Relaxed structures from a DFT study of interstitial Fe at the 90° Shockley partial in Si (Fd-3m)

They can include metastable forms and reference structures, such as a clean host or a free molecule. Learned potentials proposed many of the starting structures, and made any amorphous part.

The defect in the dipole's cell (FeSi576, net moment 2 μB), relaxed in r2SCAN:
577
Lattice="18.8433 -18.9121 -0.0004 21.0148 18.9121 -0.0003 0 0 15.3992" pbc="T T T"
Si 23.083 -12.991 0.044
Si 18.671 -12.201 0.041
Si 25.255 -12.158 0.035
Si 11.931 -9.846 0.035
Si 14.169 -9.046 0.001
Si 9.705 -5.787 0.049
Si 26.256 9.053 0.001
Si 21.785 9.85 -0.001
Si 28.494 9.857 0.036
Si 15.168 12.17 0.035
Si 21.753 12.211 0.042
Si 17.341 13.003 0.045
Si 21.006 -16.151 0.106
Si 16.555 -15.348 0.097
Si 16.456 -12.988 0.051
Si 7.474 -6.656 0.054
Si 9.694 -3.37 0.069
Si 31.776 -2.885 0.127
Si 5.065 -2.748 0.112
Si 35.358 2.759 0.112
Si 8.647 2.898 0.128
Si 30.731 3.385 0.073
Si 4.339 3.568 0.103
Si 30.719 5.8 0.052
Si 32.95 6.667 0.054
Si 23.967 13 0.05
Si 17.24 15.356 0.104
Si 23.869 15.36 0.097
Si 19.417 16.163 0.106
Si 37.943 -0.392 0.198
Si 2.479 0.403 0.199
Si 4.737 -0.392 0.264
Si 35.686 0.404 0.264
Si 31.333 -0.607 0.533
Si 9.089 0.619 0.533
Si 29.062 -0.619 1.42
Si 11.36 0.629 1.421
Si 15.743 -0.395 1.686
Si 22.416 -0.386 1.748
Si 18.006 0.395 1.747
Si 24.678 0.406 1.694
Si 26.369 -5.924 1.838
Si 26.431 -3.586 1.797
Si 13.148 -3.472 1.822
Si 19.9 -3.541 1.822
Si 28.646 -2.9 1.78
Si 15.449 -2.74 1.815
Si 22.136 -2.734 1.81
Si 18.285 2.744 1.811
Si 24.972 2.748 1.808
Si 11.776 2.911 1.781
Si 27.287 3.474 1.808
Si 13.991 3.597 1.798
Si 20.522 3.553 1.817
Si 14.054 5.935 1.839
Si 15.295 -9.837 1.93
Si 21.947 -9.844 1.916
Si 28.52 -9.797 1.861
Si 17.526 -9.053 1.917
Si 24.142 -9.037 1.904
Si 30.737 -6.787 1.856
Si 17.559 -6.69 1.873
Si 24.164 -6.693 1.861
Si 13.085 -5.852 1.879
Si 19.792 -5.9 1.863
Si 20.634 5.911 1.863
Si 27.352 5.867 1.878
Si 16.26 6.704 1.862
Si 22.87 6.695 1.87
Si 9.685 6.799 1.857
Si 16.281 9.048 1.905
Si 22.897 9.059 1.918
Si 11.903 9.809 1.861
Si 25.126 9.849 1.924
Si 18.477 9.855 1.916
Si 17.694 -16.141 2.03
Si 19.891 -15.348 2.023
Si 13.093 -13.015 1.984
Si 19.786 -12.993 1.973
Si 15.319 -12.208 1.97
Si 21.983 -12.198 1.963
Si 10.816 -9.022 1.961
Si 10.828 -6.618 1.962
Si 32.916 -5.98 1.965
Si 6.318 -5.886 1.984
Si 32.856 -3.649 2.04
Si 6.244 -3.513 2.024
Si 34.985 -2.757 2.039
Si 8.464 -2.648 2.031
Si 31.959 2.661 2.034
Si 5.438 2.769 2.039
Si 34.181 3.525 2.024
Si 7.566 3.661 2.04
Si 7.507 5.993 1.966
Si 29.604 6.63 1.97
Si 29.613 9.034 1.961
Si 18.44 12.209 1.964
Si 25.105 12.221 1.969
Si 20.638 13.003 1.973
Si 20.532 15.359 2.023
Si 22.729 16.153 2.03
Si 1.408 -0.399 2.117
Si 39.015 0.411 2.117
Si 34.618 -0.41 2.213
Si 5.804 0.422 2.213
Si 8.085 -0.31 2.393
Si 32.337 0.323 2.393
Si 12.374 -0.303 3.417
Si 28.042 0.316 3.409
Si 25.756 -0.4 3.585
Si 14.668 0.407 3.586
Si 29.649 -3.747 3.731
Si 16.55 -3.539 3.746
Si 23.201 -3.53 3.738
Si 18.811 -2.752 3.743
Si 25.424 -2.741 3.714
Si 12.024 -2.645 3.739
Si 19.079 -0.402 3.679
Si 21.334 0.402 3.678
Si 14.998 2.75 3.715
Si 28.409 2.65 3.743
Si 21.592 2.754 3.744
Si 17.22 3.54 3.739
Si 23.849 3.544 3.746
Si 10.773 3.759 3.732
Si 18.638 -9.841 3.847
Si 25.225 -9.824 3.834
Si 20.853 -9.048 3.835
Si 27.422 -9.048 3.788
Si 14.198 -6.666 3.808
Si 20.884 -6.69 3.793
Si 27.424 -6.728 3.768
Si 29.644 -6.052 3.769
Si 16.452 -5.901 3.793
Si 23.098 -5.886 3.781
Fe 26.175 4.297 3.766
Si 17.326 5.897 3.782
Si 23.969 5.91 3.795
Si 10.779 6.064 3.77
Si 12.998 6.741 3.768
Si 19.541 6.7 3.793
Si 26.234 6.703 3.811
Si 13.001 9.061 3.788
Si 19.57 9.059 3.836
Si 26.253 9.077 3.85
Si 15.198 9.836 3.834
Si 21.786 9.85 3.848
Si 16.555 -15.347 3.947
Si 16.456 -12.988 3.901
Si 23.082 -12.991 3.894
Si 18.671 -12.201 3.891
Si 25.255 -12.158 3.885
Si 11.931 -9.845 3.885
Si 14.17 -9.046 3.851
Si 7.475 -6.654 3.904
Si 9.706 -5.786 3.899
Si 9.695 -3.37 3.919
Si 30.728 3.391 3.92
Si 30.728 5.801 3.9
Si 32.955 6.668 3.905
Si 28.5 9.859 3.885
Si 15.168 12.17 3.885
Si 21.753 12.21 3.892
Si 17.341 13.003 3.895
Si 23.968 12.999 3.901
Si 23.869 15.359 3.946
Si 21.006 -16.151 3.956
Si 31.775 -2.885 3.977
Si 5.065 -2.748 3.962
Si 37.944 -0.392 4.048
Si 2.479 0.403 4.048
Si 35.359 2.76 3.962
Si 8.647 2.898 3.978
Si 4.339 3.568 3.953
Si 17.24 15.356 3.953
Si 19.417 16.163 3.956
Si 4.737 -0.392 4.114
Si 35.686 0.404 4.114
Si 31.332 -0.607 4.382
Si 9.089 0.619 4.383
Si 29.06 -0.615 5.264
Si 11.36 0.629 5.271
Si 15.744 -0.395 5.536
Si 24.678 0.407 5.525
Si 26.432 -3.584 5.648
Si 28.647 -2.897 5.629
Si 22.416 -0.386 5.595
Si 18.006 0.395 5.598
Si 11.776 2.911 5.631
Si 13.991 3.597 5.648
Si 28.52 -9.797 5.711
Si 30.737 -6.786 5.706
Si 17.559 -6.69 5.723
Si 24.164 -6.692 5.711
Si 13.085 -5.852 5.729
Si 19.792 -5.9 5.713
Si 26.37 -5.922 5.688
Si 13.148 -3.472 5.672
Si 19.9 -3.541 5.671
Si 15.449 -2.74 5.665
Si 22.136 -2.735 5.659
Si 18.285 2.745 5.66
Si 24.979 2.746 5.674
Si 27.288 3.472 5.695
Si 20.521 3.553 5.677
Si 14.054 5.935 5.688
Si 20.635 5.912 5.714
Si 27.347 5.872 5.735
Si 16.26 6.704 5.711
Si 22.87 6.696 5.729
Si 9.686 6.799 5.707
Si 11.903 9.81 5.711
Si 13.094 -13.014 5.836
Si 19.786 -12.993 5.823
Si 15.32 -12.207 5.821
Si 21.984 -12.198 5.813
Si 15.295 -9.837 5.781
Si 21.947 -9.843 5.766
Si 17.526 -9.053 5.767
Si 10.815 -9.023 5.811
Si 24.143 -9.036 5.754
Si 10.828 -6.618 5.812
Si 32.916 -5.98 5.815
Si 6.318 -5.885 5.835
Si 7.507 5.993 5.816
Si 29.602 6.63 5.806
Si 16.281 9.048 5.754
Si 29.612 9.034 5.812
Si 22.897 9.061 5.767
Si 25.126 9.849 5.786
Si 18.477 9.855 5.766
Si 18.44 12.209 5.813
Si 25.105 12.221 5.82
Si 20.638 13.003 5.823
Si 17.694 -16.141 5.88
Si 19.891 -15.348 5.873
Si 32.856 -3.648 5.889
Si 6.244 -3.513 5.873
Si 34.985 -2.757 5.888
Si 8.465 -2.648 5.88
Si 31.959 2.662 5.879
Si 5.438 2.769 5.889
Si 34.181 3.525 5.874
Si 7.566 3.661 5.89
Si 20.532 15.359 5.873
Si 22.729 16.153 5.879
Si 1.409 -0.399 5.967
Si 39.015 0.411 5.967
Si 34.619 -0.41 6.062
Si 5.804 0.422 6.063
Si 8.085 -0.31 6.243
Si 32.338 0.324 6.241
Si 12.373 -0.303 7.266
Si 28.043 0.313 7.258
Si 25.748 -0.391 7.431
Si 14.668 0.406 7.436
Si 19.084 -0.398 7.528
Si 21.341 0.41 7.527
Si 27.422 -9.048 7.638
Si 20.884 -6.689 7.642
Si 27.425 -6.728 7.618
Si 29.644 -6.05 7.619
Si 16.453 -5.9 7.643
Si 23.098 -5.885 7.631
Si 29.649 -3.745 7.581
Si 16.552 -3.537 7.596
Si 23.202 -3.529 7.588
Si 18.814 -2.749 7.592
Si 25.422 -2.736 7.563
Si 12.024 -2.645 7.589
Si 28.407 2.65 7.606
Si 14.997 2.75 7.565
Si 21.613 2.761 7.594
Si 17.22 3.54 7.589
Si 23.872 3.557 7.594
Si 10.773 3.759 7.582
Si 17.325 5.897 7.631
Si 23.97 5.914 7.649
Si 10.779 6.064 7.62
Si 12.999 6.741 7.618
Si 19.539 6.701 7.643
Si 13.001 9.061 7.638
Si 23.083 -12.991 7.744
Si 18.671 -12.201 7.742
Si 25.255 -12.157 7.735
Si 11.931 -9.846 7.735
Si 18.638 -9.841 7.697
Si 25.225 -9.824 7.683
Si 14.17 -9.046 7.701
Si 20.853 -9.048 7.685
Si 14.198 -6.665 7.658
Si 9.705 -5.786 7.748
Si 30.719 5.8 7.748
Si 26.221 6.676 7.656
Si 19.57 9.059 7.686
Si 26.255 9.057 7.703
Si 15.198 9.836 7.684
Si 21.785 9.851 7.697
Si 28.494 9.858 7.734
Si 15.168 12.17 7.735
Si 21.753 12.211 7.741
Si 17.341 13.003 7.744
Si 21.006 -16.151 7.806
Si 16.555 -15.347 7.797
Si 16.456 -12.988 7.751
Si 7.474 -6.655 7.754
Si 9.695 -3.37 7.769
Si 31.776 -2.884 7.827
Si 5.066 -2.748 7.812
Si 35.358 2.759 7.812
Si 8.647 2.898 7.827
Si 30.736 3.385 7.771
Si 4.339 3.568 7.803
Si 32.95 6.667 7.754
Si 23.968 13 7.751
Si 17.241 15.356 7.803
Si 23.869 15.36 7.797
Si 19.417 16.163 7.806
Si 37.944 -0.392 7.898
Si 2.479 0.403 7.898
Si 4.737 -0.392 7.964
Si 35.686 0.403 7.963
Si 31.333 -0.605 8.231
Si 9.089 0.62 8.233
Si 29.06 -0.614 9.116
Si 11.36 0.629 9.121
Si 15.745 -0.395 9.386
Si 22.415 -0.384 9.447
Si 18.007 0.396 9.447
Si 24.677 0.409 9.384
Si 26.37 -5.921 9.538
Si 26.431 -3.582 9.496
Si 13.149 -3.472 9.522
Si 19.901 -3.54 9.521
Si 28.646 -2.897 9.479
Si 15.449 -2.74 9.515
Si 22.137 -2.734 9.509
Si 18.286 2.745 9.51
Si 24.971 2.754 9.513
Si 11.776 2.911 9.481
Si 27.27 3.488 9.526
Si 13.991 3.597 9.498
Si 20.522 3.551 9.521
Si 14.053 5.935 9.538
Si 15.295 -9.837 9.63
Si 21.947 -9.843 9.615
Si 28.52 -9.796 9.561
Si 17.526 -9.053 9.617
Si 24.143 -9.036 9.603
Si 30.737 -6.786 9.556
Si 17.56 -6.69 9.573
Si 24.164 -6.692 9.561
Si 13.085 -5.852 9.578
Si 19.793 -5.899 9.563
Si 20.63 5.911 9.563
Si 27.338 5.867 9.577
Si 16.259 6.704 9.561
Si 22.862 6.703 9.577
Si 9.686 6.799 9.556
Si 16.281 9.048 9.604
Si 22.897 9.066 9.618
Si 11.903 9.81 9.561
Si 25.129 9.849 9.631
Si 18.476 9.855 9.616
Si 17.694 -16.141 9.73
Si 19.891 -15.348 9.722
Si 13.092 -13.014 9.685
Si 19.786 -12.993 9.672
Si 15.319 -12.207 9.67
Si 21.984 -12.197 9.663
Si 10.814 -9.023 9.661
Si 10.827 -6.618 9.661
Si 32.916 -5.98 9.665
Si 6.317 -5.886 9.684
Si 32.856 -3.649 9.739
Si 6.244 -3.513 9.723
Si 34.986 -2.757 9.738
Si 8.465 -2.648 9.73
Si 31.962 2.66 9.733
Si 5.438 2.769 9.739
Si 34.182 3.526 9.725
Si 7.566 3.661 9.74
Si 7.507 5.993 9.666
Si 29.596 6.631 9.661
Si 29.61 9.036 9.661
Si 18.44 12.21 9.663
Si 25.105 12.22 9.67
Si 20.638 13.004 9.672
Si 20.532 15.36 9.722
Si 22.729 16.153 9.729
Si 1.408 -0.399 9.817
Si 39.015 0.411 9.816
Si 34.619 -0.41 9.912
Si 5.804 0.422 9.913
Si 8.085 -0.31 10.092
Si 32.338 0.322 10.091
Si 12.374 -0.303 11.116
Si 28.047 0.316 11.113
Si 25.752 -0.392 11.285
Si 14.669 0.406 11.286
Si 29.649 -3.744 11.43
Si 16.552 -3.538 11.446
Si 23.203 -3.528 11.438
Si 18.814 -2.749 11.442
Si 25.424 -2.736 11.414
Si 12.024 -2.645 11.439
Si 19.083 -0.398 11.378
Si 21.339 0.41 11.378
Si 14.998 2.75 11.414
Si 28.399 2.657 11.44
Si 21.608 2.761 11.443
Si 17.22 3.54 11.438
Si 23.869 3.55 11.446
Si 10.773 3.759 11.432
Si 18.639 -9.84 11.547
Si 25.225 -9.823 11.533
Si 20.853 -9.047 11.535
Si 27.422 -9.047 11.488
Si 14.198 -6.666 11.508
Si 20.885 -6.689 11.492
Si 27.424 -6.727 11.467
Si 29.644 -6.05 11.468
Si 16.452 -5.9 11.493
Si 23.099 -5.885 11.481
Si 17.324 5.897 11.481
Si 23.971 5.912 11.494
Si 10.779 6.064 11.47
Si 12.998 6.741 11.468
Si 19.538 6.701 11.493
Si 26.226 6.678 11.509
Si 13.001 9.061 11.488
Si 19.57 9.059 11.536
Si 15.198 9.836 11.534
Si 21.785 9.853 11.548
Si 16.555 -15.347 11.647
Si 16.456 -12.987 11.601
Si 23.083 -12.991 11.594
Si 18.671 -12.201 11.591
Si 25.255 -12.157 11.584
Si 11.93 -9.847 11.585
Si 14.169 -9.047 11.551
Si 7.474 -6.654 11.604
Si 9.705 -5.786 11.598
Si 9.695 -3.37 11.618
Si 30.728 3.383 11.62
Si 30.717 5.799 11.599
Si 32.949 6.666 11.604
Si 26.255 9.059 11.551
Si 28.494 9.859 11.585
Si 15.168 12.17 11.585
Si 21.752 12.213 11.592
Si 17.341 13.003 11.594
Si 23.968 12.999 11.601
Si 23.869 15.359 11.647
Si 21.006 -16.151 11.655
Si 31.776 -2.885 11.677
Si 5.066 -2.748 11.661
Si 37.944 -0.392 11.748
Si 2.479 0.404 11.748
Si 35.359 2.759 11.662
Si 8.647 2.898 11.677
Si 4.339 3.569 11.653
Si 17.241 15.356 11.653
Si 19.417 16.163 11.656
Si 4.737 -0.392 11.814
Si 35.686 0.403 11.814
Si 31.334 -0.607 12.082
Si 9.089 0.619 12.083
Si 29.063 -0.617 12.967
Si 11.36 0.629 12.971
Si 15.744 -0.395 13.236
Si 24.677 0.407 13.236
Si 26.431 -3.582 13.348
Si 28.646 -2.898 13.33
Si 22.415 -0.385 13.296
Si 18.007 0.396 13.297
Si 11.776 2.911 13.331
Si 13.991 3.597 13.348
Si 28.52 -9.797 13.41
Si 30.737 -6.786 13.405
Si 17.56 -6.69 13.423
Si 24.164 -6.692 13.411
Si 13.085 -5.853 13.428
Si 19.792 -5.899 13.413
Si 26.37 -5.921 13.388
Si 13.148 -3.472 13.371
Si 19.901 -3.54 13.371
Si 15.449 -2.74 13.365
Si 22.137 -2.734 13.359
Si 18.286 2.745 13.36
Si 24.97 2.753 13.366
Si 27.27 3.486 13.37
Si 20.522 3.551 13.371
Si 14.053 5.935 13.388
Si 20.63 5.91 13.413
Si 27.337 5.866 13.431
Si 16.259 6.704 13.412
Si 22.863 6.703 13.421
Si 9.686 6.799 13.406
Si 11.903 9.81 13.41
Si 13.091 -13.015 13.535
Si 19.786 -12.992 13.522
Si 15.318 -12.208 13.52
Si 21.984 -12.197 13.512
Si 15.295 -9.837 13.48
Si 21.947 -9.843 13.465
Si 17.526 -9.053 13.466
Si 10.814 -9.023 13.511
Si 24.143 -9.036 13.453
Si 10.827 -6.619 13.511
Si 32.916 -5.98 13.515
Si 6.318 -5.886 13.534
Si 7.507 5.993 13.515
Si 29.596 6.631 13.513
Si 16.28 9.048 13.454
Si 29.61 9.035 13.511
Si 22.897 9.066 13.467
Si 25.13 9.847 13.481
Si 18.476 9.855 13.466
Si 18.44 12.209 13.513
Si 25.106 12.218 13.52
Si 20.638 13.004 13.523
Si 17.694 -16.141 13.579
Si 19.892 -15.348 13.572
Si 32.856 -3.649 13.589
Si 6.244 -3.513 13.573
Si 34.985 -2.757 13.588
Si 8.464 -2.648 13.58
Si 31.958 2.66 13.582
Si 5.438 2.769 13.588
Si 34.18 3.525 13.574
Si 7.566 3.661 13.59
Si 20.532 15.36 13.573
Si 22.729 16.153 13.579
Si 1.408 -0.399 13.667
Si 39.014 0.411 13.666
Si 34.619 -0.41 13.762
Si 5.804 0.422 13.762
Si 8.085 -0.31 13.942
Si 32.338 0.322 13.942
Si 12.373 -0.303 14.966
Si 28.045 0.309 14.965
Si 25.749 -0.393 15.138
Si 14.668 0.406 15.135
Si 19.084 -0.398 15.228
Si 21.34 0.41 15.228
Si 27.422 -9.048 15.337
Si 20.884 -6.689 15.342
Si 27.425 -6.728 15.317
Si 29.644 -6.051 15.318
Si 16.453 -5.9 15.343
Si 23.098 -5.886 15.331
Si 29.65 -3.746 15.281
Si 16.552 -3.537 15.296
Si 23.201 -3.529 15.288
Si 18.814 -2.749 15.292
Si 25.422 -2.737 15.265
Si 12.024 -2.645 15.288
Si 14.997 2.75 15.264
Si 28.404 2.651 15.277
Si 21.611 2.761 15.291
Si 17.22 3.54 15.288
Si 23.87 3.556 15.297
Si 10.773 3.759 15.282
Si 17.324 5.897 15.331
Si 23.97 5.913 15.339
Si 10.779 6.064 15.319
Si 12.998 6.741 15.318
Si 19.539 6.701 15.343
Si 13.001 9.061 15.338
Si 18.638 -9.841 15.396
Si 25.225 -9.824 15.383
Si 20.853 -9.048 15.385
Si 14.198 -6.665 15.358
Si 26.222 6.671 15.363
Si 19.57 9.059 15.385
Si 15.198 9.836 15.384
